Relaxed surfaces of La3Sr5Ru4Ta4O24 (P1)

Miller indices refer to the conventional cell with roughly a = 8.0 Å, b = 8.0 Å, c = 8.0 Å, alpha = 90.0°, beta = 90.0°, gamma = 90.0°. A slab's termination, or an adsorbate's site, needn't be the most stable one. Unless it was free, the lattice is the bulk crystal's, which may come from another functional.

A (11-1) slab (9 La, 72 O, 12 Ru, 15 Sr and 12 Ta atoms, net moment 11 μB), relaxed in r2SCAN with the first 44 atoms held:
120
Lattice="11.2651 0 0 5.6216 9.8051 0 0 0 29.4936" pbc="T T F"
Ru 8.439 4.906 12.432
Ru 11.264 9.797 12.445
Ru 16.874 9.802 12.45
Ru 14.077 4.91 12.451
O 4.021 0.936 13.338
O 8.432 2.971 13.283
O 12.441 5.872 13.292
O 5.621 7.862 13.273
O 9.617 0.517 13.623
Sr 5.718 3.123 13.568
Sr 11.194 3.411 13.576
O 6.792 5.421 13.602
Sr 14.172 8.025 13.574
O 10.878 8.104 13.606
Sr 8.36 8.309 13.583
O 2.441 3.228 13.66
O 9.749 5.575 13.9
O 1.265 0.648 13.979
O 6.846 0.748 13.963
O 4.012 5.668 13.977
Ta 2.828 1.619 14.726
Ta 8.438 1.65 14.767
Ta 5.647 6.526 14.767
Ta 11.238 6.516 14.754
O 10.044 2.444 15.586
O 4.317 2.601 15.595
O 7.182 7.396 15.601
O 12.748 7.515 15.58
O 4.453 7.718 15.839
O 3.266 0.033 15.868
O 7.245 2.733 15.87
La 2.917 4.708 15.939
O 11.708 4.938 15.861
Sr 8.351 5.03 15.933
La 11.345 9.628 15.935
La 11.163 0.146 15.96
O 8.471 0.243 16.169
O 1.626 2.297 16.172
O 5.576 5.151 16.172
O 10.07 7.242 16.164
Ru 14.068 8.156 17.044
Ru 5.616 3.247 17.062
Ru 11.272 3.241 17.056
Ru 8.441 8.16 17.063
O 6.862 3.556 8.422
Sr 11.152 8.927 8.521
Ru 7.58 1.811 8.609
Ru 3.419 1.73 8.685
O 11.223 4.53 8.651
O 5.488 1.455 8.791
Sr 13.64 5.176 8.77
O 15.216 7.327 8.821
O 8.547 9.625 8.754
O 4.079 3.536 8.921
Sr 8.68 4.978 9.014
Sr 5.783 9.64 9.005
O 13.607 9.74 9.039
O 1.382 2.099 9.141
O 9.703 7.115 9.207
O 9.594 2.295 9.255
O 6.875 7.366 9.446
O 12.51 7.2 9.534
Ta 11.256 3.235 9.974
Ta 5.673 3.1 10.064
Ta 14.131 8.12 10.084
Ta 8.441 8.207 10.159
O 7.041 4.347 10.874
O 15.62 9.157 10.938
O 12.742 4.214 10.961
O 10.124 8.979 11.037
O 10.026 4.374 11.174
La 5.693 6.383 11.297
La 11.113 6.585 11.327
O 7.253 9.345 11.32
La 8.593 1.429 11.385
O 6.035 1.784 11.431
O 14.506 6.65 11.389
Sr 2.573 1.877 11.478
O 4.498 4.058 11.476
O 11.178 1.856 11.574
O 8.455 6.811 11.617
O 12.93 8.99 11.66
O 6.775 9.056 17.808
O 5.596 1.309 17.881
O 14.129 6.238 17.876
Sr 11.42 6.298 18.048
Sr 2.909 1.517 18.138
O 9.598 4.155 18.078
Sr 5.514 6.696 18.092
O 10.946 1.528 18.205
Sr 8.412 1.771 18.189
O 8.091 6.401 18.151
O 12.393 8.628 18.166
O 4.022 3.813 18.326
O 12.556 4.012 18.547
O 15.325 8.821 18.545
O 9.55 8.939 18.541
O 6.991 3.833 18.619
Ta 8.398 5.013 19.448
Ta 11.31 9.742 19.373
Ta 16.812 9.755 19.428
Ta 14.065 5.011 19.532
O 1.559 0.842 20.105
O 7.155 0.823 20.132
La 5.352 3.147 20.274
O 4.439 5.786 20.34
O 4.378 1.019 20.378
O 12.698 6.109 20.351
O 6.109 8.135 20.427
La 11.627 2.97 20.453
Sr 13.931 8.384 20.556
O 10.152 0.791 20.717
O 9.899 4.459 20.692
O 11.133 8.322 20.727
O 2.727 3.58 20.776
La 8.598 8.863 20.772
Ru 6.425 6.242 20.935
Ru 10.587 6.358 20.863
O 8.476 6.562 20.878
O 7.074 4.452 21.103

A (11-1) slab (9 La, 72 O, 12 Ru, 15 Sr and 12 Ta atoms, net moment 15 μB), relaxed in r2SCAN with the first 40 atoms held:
120
Lattice="11.2651 0 0 5.6216 9.8051 0 0 0 28.6042" pbc="T T F"
Ru 8.439 4.906 12.432
Ru 11.264 9.797 12.445
Ru 16.874 9.802 12.45
Ru 14.077 4.91 12.451
O 4.021 0.936 13.338
O 8.432 2.971 13.283
O 12.441 5.872 13.292
O 5.621 7.862 13.273
O 9.617 0.517 13.623
Sr 5.718 3.123 13.568
Sr 11.194 3.411 13.576
O 6.792 5.421 13.602
Sr 14.172 8.025 13.574
O 10.878 8.104 13.606
Sr 8.36 8.309 13.583
O 2.441 3.228 13.66
O 9.749 5.575 13.9
O 1.265 0.648 13.979
O 6.846 0.748 13.963
O 4.012 5.668 13.977
Ta 2.828 1.619 14.726
Ta 8.438 1.65 14.767
Ta 5.647 6.526 14.767
Ta 11.238 6.516 14.754
O 10.044 2.444 15.586
O 4.317 2.601 15.595
O 7.182 7.396 15.601
O 12.748 7.515 15.58
O 4.453 7.718 15.839
O 3.266 0.033 15.868
O 7.245 2.733 15.87
La 2.917 4.708 15.939
O 11.708 4.938 15.861
Sr 8.351 5.03 15.933
La 11.345 9.628 15.935
La 11.163 0.146 15.96
O 8.471 0.243 16.169
O 1.626 2.297 16.172
O 5.576 5.151 16.172
O 10.07 7.242 16.164
O 15.069 8.041 8.174
Ru 7.665 1.921 8.349
O 6.655 3.53 8.315
Ru 10.614 6.788 8.352
O 9.519 8.46 8.413
Sr 10.644 0.458 8.457
Ru 2.707 0.849 8.583
Ru 5.194 6.849 8.624
O 7.102 9.228 8.624
O 11.178 4.879 8.813
Sr 13.795 4.971 8.898
O 12.538 2.236 9.012
O 8.175 0.17 9.122
O 4.179 2.118 9.173
Sr 8.519 4.863 9.199
O 12.58 7.299 9.345
Sr 11.361 9.741 9.317
O 9.626 2.533 9.367
O 4.898 5.023 9.384
O 7.045 6.783 9.463
Ta 5.603 3.251 10.008
Ta 14.237 8.139 10.01
Ta 11.272 3.322 10.141
Ta 8.272 8.26 10.065
O 15.629 9.199 10.913
O 7.08 4.135 11.018
O 12.824 4.179 10.985
O 9.946 8.927 11.039
O 6.03 1.66 11.235
O 10.121 4.424 11.319
O 14.448 6.603 11.261
La 8.513 1.435 11.375
Sr 2.71 1.809 11.413
La 5.655 6.244 11.419
La 11.169 6.731 11.4
O 7.225 9.156 11.372
O 11.245 1.906 11.529
O 8.642 6.762 11.468
O 12.958 8.922 11.496
O 4.389 3.821 11.575
Ru 5.64 3.249 17.037
Ru 11.279 3.274 17.045
Ru 8.459 8.161 17.035
Ru 14.081 8.173 17.044
O 5.701 1.365 17.71
O 14.154 6.285 17.716
O 6.861 9.131 17.727
O 9.764 4.262 17.761
O 10.993 1.601 18.15
O 12.47 8.752 18.149
Sr 2.937 1.521 18.203
O 4.051 3.792 18.151
Sr 8.478 1.703 18.314
O 8.106 6.487 18.263
Sr 11.355 6.469 18.291
Sr 5.605 6.626 18.26
O 9.648 8.942 18.445
O 6.972 3.85 18.493
O 12.482 4.067 18.502
O 15.411 8.827 18.478
Ta 5.653 0.126 19.486
Ta 8.557 4.797 19.469
Ta 14.015 5.034 19.509
Ta 5.713 9.639 19.476
O 1.562 0.906 20.076
O 4.515 1.473 20.123
O 4.458 5.592 20.128
O 7.21 0.862 20.189
O 9.291 3.211 20.159
O 9.888 5.962 20.183
O 12.993 6.388 20.197
O 6.309 8.055 20.246
La 5.527 3.56 20.401
La 8.682 7.9 20.392
La 11.554 2.841 20.456
Sr 13.997 8.544 20.6
O 10.221 0.554 20.752
O 2.548 3.688 20.79
O 7.299 5.143 20.801
O 10.954 8.622 20.766
